Relaxed crystal structures

KNaMnO2 (Cccm), relaxed in r2SCAN+U:
{"group": "Cccm", "cell": {"a": 9.294, "b": 9.605, "c": 6.939}, "sites": [["K", "4a", 0, 0, 0.25], ["K", "4e", 0.25, 0.25, 0], ["Na", "8g", 0.3512, 0, 0.25], ["Mn", "8l", 0.1076, 0.7323, 0], ["O", "8h", 0, 0.3019, 0.25], ["O", "8l", 0.2216, 0.9152, 0]]}

Cs3CoBr5 (I4/mcm), relaxed in r2SCAN+U:
{"group": "I4/mcm", "cell": {"a": 9.67, "c": 15.29}, "sites": [["Cs", "4a", 0, 0, 0.25], ["Cs", "8h", 0.161, 0.661, 0], ["Co", "4b", 0, 0.5, 0.25], ["Br", "4c", 0, 0, 0], ["Br", "16l", 0.1421, 0.6421, 0.3438]]}

KNaMnO2 (C2/c), relaxed in r2SCAN+U:
{"group": "C2/c", "cell": {"a": 12.292, "b": 5.562, "c": 5.387, "beta": 106.18}, "sites": [["K", "4d", 0.25, 0.25, 0.5], ["Na", "4e", 0, 0.5022, 0.25], ["Mn", "4e", 0, -0.0073, 0.25], ["O", "8f", 0.0839, 0.2158, 0.0579]]}

KNaMnO2 (C2/m), relaxed in r2SCAN+U:
{"group": "C2/m", "cell": {"a": 5.401, "b": 11.745, "c": 5.597, "beta": 98.08}, "sites": [["K", "2a", 0, 0, 0], ["K", "2d", 0, 0.5, 0.5], ["Na", "4g", 0, 0.2846, 0], ["Mn", "4h", 0, 0.217, 0.5], ["O", "8j", 0.2453, 0.1738, 0.2819]]}
